Relaxed structures: In0.9375Ga0.0625As0.9375Sb0.0625/In0.3125Al0.1875Ga0.5As0.8125Sb0.1875 on In0.5Al0.5As(001)

Each layer is strained to the substrate's lattice, and an alloy is one quasirandom cell.

Bulk In0.9375Ga0.0625As0.9375Sb0.0625, strained in its (001) plane (In0.9375Ga0.0625As0.9375Sb0.0625), relaxed in r2SCAN+rVV10:
{"group": "Pm", "cell": {"a": 8.31, "b": 8.31, "c": 12.633, "beta": 90.0}, "sites": [["As", "1a", 0.2499, 0, 0.4374], ["As", "1a", 0.2513, 0, 0.9352], ["As", "1a", 0.7487, 0, 0.9346], ["As", "1a", 0.7502, 0, 0.4376], ["As", "1b", 0.2502, 0.5, 0.9378], ["As", "1b", 0.2613, 0.5, 0.4447], ["As", "1b", 0.7384, 0.5, 0.4449], ["As", "2c", 0.0015, 0.2482, 0.1918], ["As", "2c", 0.003, 0.2483, 0.6856], ["As", "2c", 0.497, 0.2603, 0.6779], ["As", "2c", 0.4985, 0.2469, 0.1898], ["Ga", "1b", 0.4997, 0.5, 0.5618], ["In", "1a", 0.0015, 0, 0.5607], ["In", "1a", 0.4985, 0, 0.5607], ["In", "1a", 0.5001, 0, 0.0614], ["In", "1a", 0.9999, 0, 0.0618], ["In", "1b", 0.0103, 0.5, 0.0699], ["In", "1b", 0.49, 0.5, 0.0696], ["In", "1b", 0.9999, 0.5, 0.5624], ["In", "2c", 0.252, 0.2512, 0.3166], ["In", "2c", 0.2529, 0.2522, 0.8108], ["In", "2c", 0.747, 0.2423, 0.8032], ["In", "2c", 0.748, 0.2527, 0.3152], ["Sb", "1b", 0.7502, 0.5, 0.9376]]}

Bulk In0.3125Al0.1875Ga0.5As0.8125Sb0.1875, strained in its (001) plane (3 Al, 13 As, 8 Ga, 5 In and 3 Sb atoms), relaxed in r2SCAN+rVV10:
32
Lattice="8.3099 0 0 0 8.3099 0 0 0 11.7402" pbc="T T T"
In 4.079 4.156 0.579
Ga 4.157 0.035 0.651
Ga 0.091 4.064 0.694
Ga 0.004 0.088 0.751
As 6.206 0.126 2.073
As 2.114 8.256 2.067
Sb 6.293 4.031 2.213
As 2.028 4.216 2.199
Al 2.155 6.285 3.55
In 6.144 6.369 3.648
Ga 6.229 1.931 3.745
In 2.079 2.027 3.668
As 8.23 1.946 5.188
As 4.234 1.958 5.163
Sb 0.102 6.325 5.18
As 4.024 6.342 5.165
Al 4.139 0.017 6.644
In 4.154 4.133 6.624
Ga 0.003 0.069 6.743
In 8.295 4.055 6.74
As 6.212 0.019 8.075
As 2.092 0.051 8.067
As 2.11 4.12 8.264
As 6.188 4.137 8.27
Al 2.161 6.3 9.458
Ga 6.167 6.285 9.498
Ga 2.085 2.017 9.564
Ga 6.233 2.028 9.586
As 4.137 1.968 10.902
As 4.154 6.369 10.898
As 0.035 2.05 10.988
Sb 0.007 6.256 10.987

A superlattice of the two layers (4 Al, 42 As, 13 Ga, 31 In and 6 Sb atoms), relaxed in r2SCAN:
96
Lattice="8.3099 0 0 0 8.3099 0 0 0 36.5555" pbc="T T T"
In 4.146 4.165 0.739
In 8.285 4.061 0.843
In 4.115 8.282 0.794
In 0.012 0.077 1.003
As 2.096 4.118 2.365
As 6.184 4.167 2.375
As 6.151 8.29 2.442
As 2.139 0.021 2.493
In 2.146 2.117 4.026
In 6.149 2.1 3.966
In 2.098 6.18 3.975
In 6.2 6.202 4.009
As 8.289 2.078 5.455
As 0.003 6.225 5.526
As 4.141 6.121 5.631
As 4.166 2.173 5.669
In 8.308 0.031 7.053
In 8.306 4.118 7.061
Ga 4.154 4.157 7.113
In 4.151 8.291 7.114
As 2.157 4.123 8.553
As 6.149 4.126 8.55
As 2.053 0.026 8.655
As 6.253 0.024 8.652
In 2.025 6.2 10.132
In 6.29 6.198 10.124
In 2.109 2.105 10.235
In 6.204 2.108 10.229
As 0 2.123 11.776
Sb 4.165 6.229 11.849
As 8.308 6.186 11.762
As 4.16 2.09 11.856
In 8.3 8.304 13.287
In 0.007 4.159 13.412
In 4.183 0.09 13.52
In 4.162 4.075 13.542
As 2.01 8.309 14.941
As 6.323 0.029 15.002
As 6.281 4.131 15.059
As 2.045 4.156 15.055
In 2.011 2.028 16.552
In 6.324 2.061 16.647
In 2.057 6.284 16.583
In 6.275 6.254 16.576
As 4.128 1.966 18.06
As 4.17 6.351 18.115
As 0.008 6.245 18.23
As 0.061 2.077 18.283
In 4.079 4.134 19.503
Ga 4.159 0.034 19.553
Ga 0.099 4.181 19.606
Ga 0.016 8.298 19.628
As 6.217 0.097 20.959
As 2.115 8.233 20.962
Sb 6.3 4.046 21.117
As 2.03 4.24 21.112
In 2.057 2.023 22.544
Al 2.169 6.289 22.467
Ga 6.252 1.92 22.616
In 6.126 6.369 22.564
As 4.234 1.956 24.018
As 8.229 1.947 24.085
Sb 0.1 6.331 24.072
As 4.02 6.342 24.084
Al 4.14 0.032 25.525
In 4.154 4.116 25.509
Ga 0.004 0.07 25.636
In 8.293 4.061 25.628
As 2.097 0.058 26.947
As 6.209 0.025 26.953
As 2.11 4.121 27.148
As 6.185 4.138 27.156
Al 2.164 6.307 28.334
Ga 2.084 2.016 28.445
Ga 6.16 6.293 28.378
Ga 6.229 2.026 28.463
As 4.136 1.966 29.782
As 4.15 6.384 29.777
As 0.03 2.041 29.855
Sb 0.005 6.268 29.855
In 4.084 4.163 31.18
Ga 4.153 0.044 31.286
Ga 0.089 4.062 31.275
Ga 0.001 0.093 31.376
As 6.205 0.133 32.709
As 2.108 8.266 32.7
Sb 6.303 4.04 32.796
As 2.017 4.21 32.771
Al 2.13 6.258 34.132
In 2.071 2.057 34.286
In 6.164 6.357 34.259
Ga 6.226 1.965 34.356
As 4.01 6.246 35.703
As 4.231 2.043 35.77
As 8.221 2.004 35.797
Sb 0.117 6.291 35.799
